Relaxed surfaces of Bi2Si2O7 (C2/m)

Miller indices refer to the conventional cell with roughly a = 7.1 Å, b = 9.2 Å, c = 4.7 Å, beta = 100.0°. A slab's termination, or an adsorbate's site, needn't be the most stable one. Unless it was free, the lattice is the bulk crystal's, which may come from another functional.

A (010) slab (6 Bi, 21 O and 6 Si atoms), relaxed in PBEsol:
33
Lattice="4.7293 0 0 1.247 6.9733 0 0 0 27.3329" pbc="T T F"
Bi 0 0 7.437
O 1.561 1.589 7.694
O 4.415 5.385 7.694
Si 2.374 1.961 9.033
Si 3.602 5.012 9.033
O 3.719 0.952 9.083
O 2.988 3.487 9.082
O 2.258 6.021 9.083
O 1.533 1.716 10.426
O 4.443 5.257 10.426
Bi 0 0 10.922
Bi 0.624 3.487 11.842
O 3.859 1.749 12.314
O 2.117 5.224 12.314
O 2.365 0 13.666
Si 2.969 1.537 13.666
O 1.707 2.592 13.666
O 4.269 4.381 13.666
Si 3.007 5.436 13.666
O 3.859 1.749 15.019
O 2.117 5.224 15.019
Bi 0.624 3.487 15.491
Bi 0 0 16.411
O 1.533 1.716 16.907
O 4.443 5.257 16.907
O 3.719 0.952 18.25
O 2.258 6.021 18.25
Si 2.374 1.961 18.3
O 2.988 3.487 18.251
Si 3.602 5.012 18.3
O 1.561 1.589 19.639
O 4.415 5.385 19.639
Bi 0 0 19.896

A (001) slab (6 Bi, 21 O and 6 Si atoms), relaxed in PBEsol:
33
Lattice="5.8347 0 0 -1.5344 5.6293 0 0 0 28.4262" pbc="T T F"
Bi 0.713 3.922 7.536
O -0.083 2.166 8.314
O 2.562 3.802 8.435
O -0.056 5.61 8.478
Si 0.507 0.997 9.303
O 5.094 0.139 9.933
Si 2.902 4.248 9.985
O 1.242 1.742 10.563
O 3.879 3.186 10.729
O 1.516 4.575 10.792
Bi 3.057 1.164 11.78
Bi 0.136 3.322 12.006
O 5.125 1.373 13.045
O -0.019 5.444 13.02
O 2.061 2.71 13.132
Si 0.193 0.303 13.865
O 3.542 4.637 14.213
Si 2.591 3.341 14.561
O 0.724 0.935 15.294
O 3.494 2.272 15.381
O 1.269 3.83 15.406
Bi 2.648 0.322 16.42
Bi -0.273 2.481 16.646
O -0.266 4.699 17.635
O 4.74 0.459 17.698
O 1.542 1.902 17.864
Si 4.182 5.026 18.442
O 3.525 3.506 18.493
Si 2.277 2.648 19.123
O 1.306 3.664 19.948
O -1.312 5.472 19.991
O 2.867 1.478 20.112
Bi 0.537 5.352 20.891

A (110) slab (4 Bi, 14 O and 4 Si atoms), relaxed in PBEsol:
22
Lattice="4.7293 0 0 0.6235 5.8013 0 0 0 24.4318" pbc="T T F"
O 2.131 1.878 7.42
Bi 0.66 3.466 7.768
O 4.238 5.407 7.797
Si 3.041 0.976 8.398
O 4.224 2.04 8.953
O 1.488 3.942 9.74
O 2.215 0.577 9.809
Si 2.334 5.037 10.624
Bi 4.924 2.252 11.183
O 3.565 4.231 11.358
O 1.38 5.776 11.76
O 3.349 1.636 12.671
O 1.164 3.18 13.074
Bi 4.535 5.16 13.249
Si 2.396 2.374 13.808
O 1.891 1.033 14.623
O 3.241 3.469 14.692
O 5.235 5.371 15.479
Si 1.065 0.634 16.034
O 0.491 2.004 16.635
Bi 4.069 3.946 16.664
O 2.598 5.534 17.012

A (20-1) slab (8 Bi, 28 O and 8 Si atoms), relaxed in PBEsol:
44
Lattice="7.1072 0 0 1.0575 7.028 0 0 0 26.7758" pbc="T T F"
O 6.022 5.105 7.157
Bi 4.567 0.142 7.301
O 3.697 6.972 7.869
O 6.529 2.584 8.287
Si 5.973 4.087 8.412
O 4.437 4.027 9.038
O 4.927 0.081 9.439
O 7.026 4.745 9.612
O 2.751 1.961 10.013
Bi 3.678 6.709 10.012
O 0.339 0.055 10.059
Si 7.107 6.259 10.274
Bi 7.424 2.355 10.382
Si 3.848 3.152 10.353
O 5.188 2.554 11.101
O 3 4.34 11.099
O 6.698 6.173 11.836
O 2.3 -0.001 12.557
O 0.57 2.038 12.706
Bi 2.89 4.885 13.266
Si 1.893 1.35 13.367
O 3.106 2.457 13.4
O 5.122 4.625 13.376
Si 6.334 5.732 13.409
Bi 5.337 2.198 13.51
O 7.658 5.045 14.07
O 4.87 0.055 14.219
O 1.53 0.91 14.94
O 5.228 2.743 15.677
O 3.04 4.529 15.675
Si 4.379 3.93 16.423
Bi 0.804 4.727 16.394
Si 1.121 0.823 16.502
O 7.889 7.027 16.717
Bi 4.55 0.373 16.763
O 5.477 5.121 16.763
O 1.201 2.337 17.164
O 3.301 7.001 17.336
O 3.79 3.055 17.737
Si 2.255 2.996 18.363
O 1.699 4.498 18.489
O 4.53 0.111 18.907
Bi 3.661 6.94 19.475
O 2.206 1.978 19.619
